Relaxed point defects in Sc2HfN3 (P-3m1)

Each is one defect in a periodic cell, named by the atoms that it adds and removes. Nearby atoms may have rearranged, and its site needn't be the most stable one. Unless it was free, the lattice is the bulk crystal's, which may come from another functional.

One N vacancy (Hf9N26Sc18), relaxed in r2SCAN:
53
Lattice="4.7775 -8.2749 0 4.7775 8.2749 0 0 -5.5166 7.8076" pbc="T T T"
Hf 4.778 -8.275 0.006
Hf 3.189 0.008 0
Hf 6.366 0.008 0
Hf 1.601 2.758 0
Hf 4.778 2.758 0
Hf 7.954 2.758 0
Hf 3.189 5.509 0
Hf 6.366 5.509 0
N 4.778 -4.603 1.278
N 3.18 -1.836 1.278
N 6.375 -1.836 1.278
N 1.59 0.918 1.282
N 4.778 0.923 1.273
N 7.965 0.918 1.282
N 3.188 3.676 1.273
N 6.367 3.676 1.273
N 4.778 6.439 1.282
Sc 4.778 -6.363 2.578
Sc 3.187 -3.676 2.634
Sc 6.368 -3.676 2.634
Sc 1.656 -0.956 2.578
Sc 7.899 -0.956 2.578
Sc 4.778 -0.922 2.634
Sc 3.181 1.836 2.634
Sc 6.375 1.836 2.634
Sc 4.778 4.602 2.634
N 3.191 -5.527 3.904
N 6.364 -5.527 3.904
N 4.778 -2.758 3.901
N 1.586 -2.748 3.904
N 7.969 -2.748 3.904
N 3.173 0 3.904
N 6.382 0 3.904
N 4.778 2.758 3.907
Sc 4.778 -10.187 5.229
Sc 3.122 -7.319 5.229
Sc 6.433 -7.319 5.229
Sc 1.59 -4.598 5.174
Sc 4.778 -4.602 5.174
Sc 7.965 -4.598 5.174
Sc 3.181 -1.836 5.174
Sc 6.375 -1.836 5.174
Sc 4.778 0.922 5.174
N 4.778 -11.947 6.529
N 3.188 -9.193 6.526
N 6.367 -9.193 6.526
N 1.597 -6.439 6.529
N 4.778 -6.439 6.526
N 7.958 -6.439 6.529
N 3.188 -3.676 6.534
N 6.367 -3.676 6.534
N 4.778 -0.923 6.534
Hf 4.778 -8.275 7.801
